Relaxed structures from a DFT study of Si on In's site at the P core of the 90° Shockley partial in InP (F-43m)

They can include metastable forms and reference structures, such as a clean host or a free molecule. Learned potentials proposed many of the starting structures, and made any amorphous part.

The defect in the dipole's cell (In287P288Si, net moment 1 μB), relaxed in r2SCAN:
576
Lattice="20.4103 -20.5032 0.021 22.9027 20.5032 -0.0398 0 0 16.707" pbc="T T T"
In 23.614 -16.661 0.013
P 11.419 -10.67 0.023
In 28.269 -9.832 0.004
P 28.302 -7.278 0.006
In 8.951 -6.367 0.018
P 30.787 -3.871 0.012
P 37.687 -3.925 -0.005
P 8.851 -3.812 0.017
In 3.965 -2.98 0.01
In 18.927 -2.983 0
In 26.096 -2.958 -0.004
P 19.358 -0.449 -0.006
In 1.115 0.426 0.011
In 8.185 0.406 0.037
P 36.877 2.935 -0.008
P 22.069 2.991 -0.009
In 17.376 3.903 -0.003
In 24.488 3.864 -0.012
P 31.884 6.348 0.031
P 17.44 6.447 0.005
P 24.599 6.419 -0.006
In 34.306 7.247 -0.008
In 19.832 7.284 -0.004
In 27.024 7.259 -0.002
P 19.839 9.835 0.003
P 27.054 9.821 -0.006
In 15.034 10.634 0.017
In 22.236 10.693 -0.009
In 29.474 10.682 0.007
P 14.95 13.18 0.042
P 22.176 13.25 -0.013
P 29.439 13.246 -0.013
In 17.353 14.033 -0.024
In 24.584 14.102 -0.018
P 24.455 16.659 -0.035
In 19.636 17.496 -0.03
P 3.539 -0.442 0.071
In 31.873 3.762 0.094
In 14.54 0.602 0.198
In 33.186 -3.061 0.271
P 33.929 -0.611 0.874
In 12.053 0.6 1.466
P 36.004 -0.616 1.765
P 12.754 -3.716 1.931
In 12.677 -6.296 2.033
P 30.043 -0.501 1.998
In 25.379 0.443 1.997
In 40.85 0.445 2.047
P 11.424 3.046 2.014
In 6.753 3.892 2.034
In 13.779 3.965 2.041
In 9.06 7.276 2.032
P 17.622 -17.508 2.093
In 20.032 -16.65 2.099
P 19.912 -14.095 2.095
P 27.08 -14.063 2.069
In 15.031 -13.266 2.1
In 22.317 -13.244 2.094
P 15.041 -10.684 2.094
P 22.286 -10.685 2.09
P 29.448 -10.684 2.08
In 31.851 -9.888 2.08
In 10.217 -9.763 2.116
In 17.468 -9.822 2.095
In 24.682 -9.824 2.092
P 31.834 -7.35 2.053
P 17.531 -7.254 2.097
P 24.727 -7.269 2.086
P 10.235 -7.176 2.104
In 19.96 -6.405 2.087
In 27.121 -6.419 2.093
P 27.228 -3.866 2.077
P 5.222 -3.818 2.11
P 20.101 -3.844 2.097
In 36.521 -3.121 2.102
In 22.523 -2.969 2.081
In 29.621 -3.033 2.098
In 7.646 -2.915 2.144
In 15.279 -2.921 2.063
P 15.9 -0.431 2.121
P 22.94 -0.43 2.061
In 4.786 0.427 2.137
In 18.273 0.429 2.111
P 4.391 2.975 2.075
P 18.503 2.986 2.086
P 25.71 2.988 2.061
In 35.546 3.717 2.081
In 28.171 3.808 2.064
In 20.897 3.856 2.086
P 35.51 6.318 2.068
P 21.002 6.413 2.088
P 28.248 6.379 2.077
P 13.825 6.506 2.067
In 30.681 7.233 2.124
In 16.238 7.272 2.088
In 23.405 7.279 2.085
P 16.231 9.819 2.105
P 23.433 9.839 2.084
P 30.708 9.817 2.093
In 18.625 10.669 2.087
In 25.847 10.693 2.083
P 18.553 13.221 2.079
P 25.806 13.255 2.075
In 20.949 14.086 2.07
In 28.225 14.125 2.08
P 20.834 16.641 2.058
In 23.223 17.508 2.052
P 22.844 20.055 2.05
In 34.218 -6.529 2.204
P 33.037 2.877 2.235
P 7.24 -0.376 2.256
P 34.173 -3.999 2.383
In 32.364 0.399 2.636
P 12.317 -0.414 3.856
In 28.834 0.419 4.042
In 37.11 0.426 3.991
In 11.643 -2.882 4.09
P 26.444 -0.441 4.134
P 39.586 -0.438 4.074
P 14.911 2.997 4.12
P 7.874 3.105 4.144
In 39.289 3.838 4.136
In 10.264 3.938 4.113
P 10.255 6.482 4.12
P 24.434 16.645 4.145
In 19.642 17.528 4.138
P 21.226 -17.521 4.185
In 23.625 -16.665 4.187
P 16.278 -14.103 4.183
P 23.504 -14.109 4.182
In 25.897 -13.257 4.174
In 18.696 -13.247 4.182
P 11.425 -10.678 4.195
P 18.679 -10.685 4.18
P 25.852 -10.703 4.175
In 28.245 -9.876 4.169
In 13.839 -9.766 4.174
In 21.091 -9.832 4.178
P 21.147 -7.273 4.177
P 28.256 -7.335 4.174
P 13.871 -7.18 4.153
In 30.663 -6.584 4.182
In 16.324 -6.363 4.185
In 23.548 -6.402 4.173
In 9.031 -6.238 4.195
P 30.652 -4.067 4.163
P 37.705 -3.9 4.202
P 16.434 -3.798 4.192
P 23.688 -3.848 4.169
P 9.066 -3.631 4.202
In 3.936 -2.994 4.188
In 18.901 -2.966 4.181
In 26.09 -2.983 4.163
P 3.539 -0.45 4.178
P 19.357 -0.434 4.237
In 1.135 0.43 4.157
In 14.708 0.418 4.194
In 21.786 0.435 4.18
P 29.363 2.939 4.18
P 22.088 2.986 4.166
P 36.854 2.971 4.153
In 17.305 3.839 4.162
In 24.507 3.853 4.155
P 17.397 6.401 4.178
P 24.618 6.416 4.164
P 31.882 6.351 4.237
In 34.313 7.237 4.163
In 12.647 7.301 4.167
In 19.796 7.256 4.171
In 27.042 7.269 4.165
P 12.631 9.843 4.17
P 19.814 9.813 4.175
P 27.082 9.841 4.164
In 15.044 10.621 4.207
In 22.214 10.679 4.17
In 29.504 10.728 4.174
P 22.151 13.236 4.164
P 29.509 13.311 4.16
In 17.379 14.051 4.185
In 24.561 14.089 4.158
In 31.86 3.77 4.318
P 15.008 13.158 4.253
In 8.36 0.586 4.386
In 32.941 -3.102 4.456
P 32.254 -0.634 5.104
In 10.845 0.591 5.656
P 30.175 -0.637 5.959
P 36.135 -0.49 6.139
In 29.58 -3.123 6.229
In 40.832 0.432 6.16
In 25.354 0.458 6.249
P 11.431 3.043 6.178
In 20.887 3.842 6.247
In 28.14 3.837 6.25
In 13.813 3.881 6.228
In 9.061 7.271 6.219
In 23.403 7.266 6.248
P 25.797 13.238 6.242
In 28.213 14.102 6.24
P 20.831 16.651 6.231
In 23.222 17.52 6.233
P 22.86 20.07 6.205
P 17.602 -17.518 6.269
In 20.018 -16.663 6.272
P 19.902 -14.103 6.274
P 27.079 -14.069 6.275
In 22.309 -13.253 6.271
In 15.074 -13.221 6.272
P 15.058 -10.653 6.26
P 22.277 -10.693 6.27
P 29.448 -10.685 6.257
In 31.845 -9.868 6.288
In 10.22 -9.767 6.282
In 17.484 -9.811 6.268
In 24.673 -9.833 6.258
P 17.544 -7.251 6.263
P 24.713 -7.279 6.266
P 31.833 -7.33 6.33
P 10.234 -7.179 6.28
In 19.971 -6.404 6.272
In 27.11 -6.447 6.258
In 12.675 -6.299 6.265
P 27.191 -3.899 6.264
P 5.2 -3.847 6.266
P 20.109 -3.848 6.26
P 12.742 -3.713 6.271
In 22.531 -2.978 6.262
In 36.507 -3.032 6.269
In 7.612 -2.923 6.267
In 15.246 -2.906 6.3
P 6.992 -0.434 6.319
P 22.949 -0.44 6.265
In 4.623 0.42 6.302
In 18.113 0.435 6.307
P 4.38 2.98 6.261
P 18.48 2.981 6.252
P 25.692 2.999 6.255
In 35.639 3.844 6.278
In 6.753 3.882 6.26
P 13.819 6.445 6.251
P 20.997 6.403 6.254
P 28.238 6.401 6.263
P 35.559 6.406 6.255
In 16.222 7.255 6.272
In 30.668 7.261 6.304
P 16.227 9.806 6.299
P 23.43 9.826 6.252
P 30.703 9.837 6.27
In 18.624 10.656 6.267
In 25.845 10.677 6.25
P 18.56 13.206 6.277
In 20.95 14.093 6.254
In 34.226 -6.517 6.36
P 15.652 -0.367 6.415
P 33.22 2.941 6.417
P 34.191 -3.981 6.458
In 33.835 0.458 6.801
P 10.574 -0.434 8.031
In 29.12 0.398 8.199
In 37.362 0.402 8.183
In 25.891 -13.207 8.346
P 25.869 -10.657 8.349
In 28.268 -9.832 8.334
P 13.899 -7.228 8.33
P 16.483 -3.837 8.346
In 26.1 -2.956 8.343
In 11.269 -2.904 8.262
P 39.751 -0.453 8.291
P 19.357 -0.449 8.344
P 26.624 -0.436 8.272
In 21.759 0.444 8.328
P 29.396 2.946 8.319
P 36.88 2.937 8.348
P 7.933 2.985 8.327
P 22.069 2.991 8.341
P 14.998 3.116 8.332
In 10.293 3.896 8.277
In 17.376 3.903 8.346
In 24.488 3.864 8.338
In 39.293 3.853 8.33
P 10.253 6.447 8.301
P 24.599 6.419 8.345
In 34.307 7.249 8.348
In 12.641 7.288 8.342
In 19.832 7.283 8.346
P 27.054 9.821 8.346
In 22.237 10.693 8.342
P 22.176 13.249 8.336
P 29.439 13.246 8.339
In 24.584 14.102 8.332
P 24.456 16.659 8.319
In 19.635 17.495 8.325
P 21.219 -17.521 8.363
In 23.614 -16.66 8.365
P 16.283 -14.089 8.365
P 23.51 -14.1 8.36
In 18.703 -13.236 8.365
P 11.419 -10.668 8.377
P 18.683 -10.673 8.363
In 13.845 -9.799 8.355
In 21.098 -9.82 8.361
P 21.167 -7.259 8.368
P 28.301 -7.278 8.351
In 8.951 -6.368 8.37
In 16.339 -6.392 8.352
In 23.583 -6.398 8.373
In 30.679 -6.419 8.413
P 30.789 -3.873 8.353
P 37.683 -3.923 8.351
P 8.851 -3.812 8.37
P 23.699 -3.839 8.357
In 3.965 -2.98 8.364
In 18.927 -2.983 8.351
P 3.539 -0.441 8.428
In 1.116 0.427 8.364
In 8.185 0.406 8.391
P 17.44 6.447 8.353
P 31.884 6.352 8.389
In 27.024 7.258 8.351
P 12.62 9.847 8.372
P 19.839 9.834 8.351
In 15.032 10.637 8.39
In 29.474 10.683 8.359
In 17.351 14.035 8.365
In 14.539 0.602 8.547
In 31.872 3.768 8.457
P 14.946 13.184 8.465
In 33.186 -3.056 8.599
P 33.933 -0.612 9.22
In 12.053 0.597 9.819
P 36.005 -0.614 10.114
P 12.752 -3.717 10.284
In 25.369 0.448 10.347
P 17.627 -17.506 10.449
P 27.083 -14.055 10.422
In 22.325 -13.237 10.449
P 15.04 -10.685 10.449
P 22.301 -10.677 10.447
P 29.444 -10.681 10.421
In 24.698 -9.817 10.445
In 19.952 -6.402 10.449
In 27.184 -6.406 10.449
In 12.674 -6.297 10.385
P 27.227 -3.86 10.439
In 22.516 -2.963 10.435
In 15.277 -2.923 10.413
P 30.047 -0.555 10.369
P 22.931 -0.424 10.416
In 40.854 0.448 10.402
P 4.393 2.98 10.428
P 11.424 3.043 10.367
P 18.504 2.984 10.435
P 25.705 2.991 10.416
In 35.545 3.713 10.436
In 28.166 3.811 10.424
In 6.754 3.897 10.388
In 13.784 3.948 10.398
In 20.897 3.855 10.435
P 35.508 6.314 10.423
P 21.004 6.412 10.436
P 28.245 6.381 10.434
P 13.839 6.485 10.431
In 9.065 7.273 10.383
In 16.248 7.262 10.444
In 23.406 7.279 10.436
P 23.436 9.839 10.434
P 30.706 9.819 10.448
In 18.639 10.663 10.443
In 25.849 10.695 10.434
P 18.576 13.215 10.442
P 25.809 13.257 10.425
In 20.966 14.087 10.427
In 28.227 14.126 10.431
P 20.837 16.641 10.412
In 23.226 17.512 10.406
P 22.848 20.059 10.407
In 20.037 -16.646 10.453
P 19.919 -14.089 10.451
In 15.03 -13.267 10.454
In 31.829 -9.865 10.49
In 10.216 -9.764 10.47
In 17.466 -9.821 10.451
P 17.525 -7.254 10.455
P 24.783 -7.261 10.467
P 10.232 -7.177 10.458
P 5.223 -3.817 10.463
P 20.096 -3.841 10.452
In 29.634 -3.099 10.451
In 36.524 -3.116 10.456
In 7.647 -2.915 10.497
P 15.899 -0.435 10.469
In 4.788 0.431 10.491
In 18.272 0.427 10.46
In 30.678 7.236 10.48
P 16.248 9.808 10.46
In 34.186 -6.513 10.611
P 7.241 -0.375 10.61
P 33.034 2.863 10.593
P 31.721 -7.273 10.654
P 34.163 -3.988 10.725
In 32.361 0.38 10.983
P 12.317 -0.417 12.209
In 37.11 0.425 12.345
In 11.643 -2.884 12.443
P 39.587 -0.438 12.427
In 28.825 0.405 12.384
P 21.238 -17.509 12.539
In 23.638 -16.646 12.541
P 16.28 -14.102 12.536
P 23.528 -14.084 12.535
In 18.699 -13.244 12.536
In 25.923 -13.219 12.528
P 11.422 -10.682 12.549
P 18.683 -10.683 12.533
P 25.904 -10.65 12.529
In 13.835 -9.768 12.528
In 21.096 -9.828 12.532
In 28.313 -9.842 12.524
P 21.156 -7.269 12.53
P 13.864 -7.182 12.507
P 28.497 -7.249 12.531
Si 30.663 -6.532 12.542
In 16.314 -6.362 12.538
In 23.558 -6.397 12.527
In 9.03 -6.238 12.549
P 30.653 -4.266 12.532
P 16.428 -3.798 12.546
P 23.682 -3.843 12.522
In 3.939 -2.991 12.541
In 18.894 -2.962 12.534
In 26.078 -2.973 12.517
P 3.541 -0.447 12.532
P 26.431 -0.435 12.485
In 1.14 0.44 12.511
In 14.711 0.406 12.547
In 21.778 0.441 12.533
P 29.358 2.925 12.533
P 14.919 2.982 12.473
P 22.083 2.99 12.519
P 36.855 2.968 12.507
P 7.875 3.107 12.498
In 17.31 3.831 12.516
In 39.29 3.839 12.49
In 10.266 3.937 12.466
In 24.502 3.857 12.508
P 17.409 6.39 12.531
P 24.615 6.419 12.517
P 10.257 6.483 12.474
In 19.805 7.25 12.525
In 34.309 7.232 12.517
In 12.654 7.282 12.521
In 27.038 7.274 12.518
P 12.653 9.827 12.524
P 19.827 9.806 12.528
P 27.081 9.845 12.518
In 22.224 10.678 12.523
In 29.503 10.73 12.528
P 22.167 13.235 12.517
P 29.508 13.313 12.514
In 17.398 14.051 12.537
In 24.573 14.091 12.512
P 24.437 16.647 12.499
In 19.645 17.529 12.491
P 37.705 -3.902 12.553
P 9.066 -3.631 12.555
P 19.351 -0.431 12.591
P 31.878 6.345 12.59
In 15.066 10.608 12.559
P 15.027 13.146 12.606
In 8.361 0.588 12.739
In 31.853 3.763 12.67
In 32.94 -3.167 12.814
P 32.242 -0.702 13.436
In 10.846 0.589 14.01
P 30.161 -0.703 14.276
P 31.726 -7.252 14.442
P 36.131 -0.498 14.489
In 40.832 0.434 14.514
P 11.431 3.041 14.531
P 17.606 -17.516 14.621
In 20.022 -16.659 14.625
P 19.909 -14.099 14.626
P 27.082 -14.061 14.63
In 15.068 -13.227 14.624
In 22.316 -13.247 14.623
P 15.055 -10.658 14.612
P 22.291 -10.686 14.62
P 29.447 -10.683 14.624
In 10.218 -9.768 14.636
In 17.48 -9.813 14.62
In 24.688 -9.827 14.613
In 31.826 -9.843 14.586
P 17.537 -7.252 14.612
P 24.767 -7.273 14.593
P 10.232 -7.18 14.634
In 19.961 -6.402 14.617
In 27.171 -6.438 14.61
In 12.673 -6.299 14.619
P 27.183 -3.897 14.611
P 5.201 -3.846 14.62
P 20.103 -3.846 14.611
P 12.741 -3.714 14.625
In 29.583 -3.186 14.597
In 22.522 -2.971 14.614
In 36.514 -3.036 14.623
In 7.613 -2.922 14.621
P 22.942 -0.435 14.617
In 25.346 0.463 14.604
P 4.382 2.985 14.615
P 18.481 2.98 14.61
P 25.687 3.003 14.607
In 20.887 3.841 14.604
In 28.133 3.842 14.595
In 35.628 3.829 14.629
In 6.755 3.887 14.613
In 13.819 3.864 14.579
P 13.833 6.424 14.594
P 20.999 6.402 14.612
P 28.235 6.404 14.613
P 35.554 6.394 14.608
In 16.233 7.244 14.622
In 9.065 7.266 14.575
In 23.404 7.266 14.605
P 16.244 9.793 14.648
P 23.432 9.826 14.609
P 30.702 9.836 14.623
In 18.637 10.65 14.617
In 25.846 10.679 14.606
P 18.583 13.201 14.618
P 25.799 13.239 14.599
In 20.967 14.095 14.604
In 28.215 14.103 14.596
P 20.835 16.653 14.583
In 23.225 17.524 14.584
P 22.862 20.074 14.556
In 34.198 -6.508 14.661
In 15.245 -2.908 14.657
P 6.993 -0.433 14.671
In 4.625 0.424 14.655
In 18.113 0.434 14.665
In 30.667 7.26 14.656
P 34.192 -3.984 14.828
P 15.652 -0.369 14.773
P 33.21 2.91 14.759
In 33.818 0.42 15.147
P 10.575 -0.434 16.385
In 29.116 0.401 16.527
In 37.354 0.399 16.538
In 11.27 -2.903 16.617
P 39.746 -0.453 16.641
P 26.624 -0.438 16.616
In 10.293 3.896 16.63
P 21.218 -17.522 16.716
P 16.282 -14.091 16.717
P 23.51 -14.1 16.713
In 18.702 -13.237 16.716
In 25.891 -13.207 16.705
P 18.682 -10.674 16.711
P 25.869 -10.657 16.707
In 13.844 -9.8 16.707
In 21.097 -9.821 16.708
P 21.166 -7.26 16.701
P 13.899 -7.229 16.683
In 16.338 -6.392 16.706
In 23.581 -6.4 16.691
In 30.681 -6.418 16.682
P 16.483 -3.837 16.702
P 23.696 -3.84 16.7
In 21.76 0.444 16.688
P 29.394 2.948 16.654
P 7.933 2.985 16.678
P 14.998 3.117 16.691
In 39.29 3.851 16.681
P 10.253 6.447 16.656
In 12.642 7.288 16.661
P 12.621 9.846 16.654
